Relaxed structures: Pm-3m TbZn(110) on P42/mnm RuO2(100)

3 cells of TbZn(110) on 4 of RuO2(100), with [1-11] along [001]; the film is strained by +2.9% and +1.3% in the plane and −1.5% along its normal. The learned potential PET-MAD placed the film on the substrate, for up to three pairs of terminations. DFT then relaxed up to 6 Å on each side of the interface, with the rest of the substrate held and the rest of the film rigid, and the same atoms of each slab alone.

The interface (48 O, 24 Ru, 15 Tb and 15 Zn atoms), relaxed in r2SCAN+rVV10:
102
Lattice="6.2205 0 0 0 8.9371 0 0 0 38.4" pbc="T T F"
O 3.109 1.589 7.022
O 6.22 1.589 7.022
O 3.109 6.058 7.022
O 6.22 6.058 7.022
Ru 1.554 2.157 7.95
Ru 4.665 2.157 7.95
Ru 1.554 6.625 7.95
Ru 4.665 6.625 7.95
O 0.001 3.132 8.795
O 3.112 3.132 8.795
O 0.001 7.601 8.795
O 3.112 7.601 8.795
O 1.555 0.871 9.322
O 4.666 0.871 9.322
O 1.555 5.34 9.322
O 4.666 5.34 9.322
Ru 0 0.006 10.191
Ru 3.11 0.006 10.191
Ru 0 4.475 10.191
Ru 3.11 4.475 10.191
O 1.556 3.604 11.06
O 4.666 3.604 11.06
O 1.556 8.073 11.06
O 4.666 8.073 11.06
O 0.001 1.369 11.571
O 3.111 1.369 11.571
O 0.001 5.838 11.571
O 3.111 5.838 11.571
Ru 1.555 2.234 12.434
Ru 4.665 2.234 12.434
Ru 1.555 6.703 12.434
Ru 4.665 6.703 12.434
O 0 3.104 13.304
O 3.11 3.104 13.304
O 0 7.572 13.304
O 3.11 7.572 13.304
O 1.555 0.869 13.799
O 4.665 0.869 13.799
O 1.555 5.338 13.799
O 4.665 5.338 13.799
Ru 3.124 4.48 14.659
Ru 6.214 4.474 14.659
Ru 3.111 8.925 14.674
Ru 6.215 8.923 14.669
O 1.565 3.635 15.48
O 4.656 3.584 15.541
O 1.557 8.072 15.557
O 4.666 8.073 15.581
O 3.1 1.356 16.043
O 6.191 1.367 16.014
O 0.022 5.835 16.034
O 3.15 5.843 16.043
Ru 1.511 2.31 16.8
Ru 4.653 2.208 16.93
Ru 1.584 6.705 16.888
Ru 4.714 6.703 16.958
O 0.004 3.128 17.709
O 3.064 3.059 17.712
O 0.022 7.502 17.859
O 3.129 7.47 17.94
O 1.414 1.028 18.258
O 1.716 5.324 18.332
O 4.661 0.962 18.426
O 4.802 5.318 18.36
Ru 2.805 0.138 19.054
Ru 3.376 4.319 19.113
Ru 0.14 4.411 19.109
Ru 0.123 8.925 19.192
Tb 2.182 6.683 20.078
O 4.435 8.017 20.146
O 4.822 3.259 20.32
O 1.847 3.482 20.27
O 0.272 5.776 20.782
Tb 4.482 1.132 20.962
Zn 1.46 0.501 21.409
Zn 4.984 6.804 21.589
Tb 0.281 3.783 21.692
Zn 3.32 4.153 21.69
Zn 3.421 8.135 23.511
Tb 2.449 2.125 24.025
Tb 0.332 8.227 23.958
Zn 5.465 2.149 24.068
Tb 4.342 5.276 24.129
Zn 1.385 5.226 24.156
Zn 1.312 0.769 26.474
Tb 4.422 0.769 26.474
Tb 0.275 3.748 26.474
Zn 3.385 3.748 26.474
Tb 2.349 6.727 26.474
Zn 5.459 6.727 26.474
Tb 2.353 2.262 28.935
Tb 4.427 5.241 28.935
Tb 0.28 8.22 28.935
Zn 5.464 2.26 28.974
Zn 1.317 5.239 28.974
Zn 3.391 8.218 28.974
Zn 1.318 0.765 31.346
Zn 3.391 3.744 31.346
Zn 5.465 6.723 31.346
Tb 4.425 0.764 31.375
Tb 0.278 3.743 31.375
Tb 2.351 6.722 31.375

The strained slab of Pm-3m TbZn(110) alone (15 Tb and 15 Zn atoms), relaxed in r2SCAN+rVV10:
30
Lattice="6.2205 0 0 0 8.9371 0 0 0 23.04" pbc="T T F"
Zn 1.374 0.739 6.704
Tb 4.484 0.739 6.673
Tb 0.337 3.718 6.673
Zn 3.448 3.718 6.704
Tb 2.411 6.697 6.673
Zn 5.521 6.697 6.704
Zn 5.521 2.229 9.03
Zn 1.374 5.208 9.03
Zn 3.447 8.187 9.03
Tb 2.409 2.228 9.081
Tb 4.483 5.207 9.081
Tb 0.336 8.187 9.081
Zn 1.371 0.74 11.52
Tb 4.482 0.74 11.52
Tb 0.335 3.719 11.52
Zn 3.445 3.719 11.52
Tb 2.408 6.698 11.52
Zn 5.518 6.698 11.52
Tb 2.413 2.233 13.98
Zn 5.524 2.231 14.02
Zn 1.377 5.21 14.02
Tb 4.486 5.212 13.98
Tb 0.339 8.191 13.98
Zn 3.45 8.189 14.02
Zn 1.377 0.736 16.392
Tb 4.484 0.735 16.421
Tb 0.337 3.714 16.421
Zn 3.451 3.715 16.392
Tb 2.41 6.694 16.421
Zn 5.524 6.694 16.392
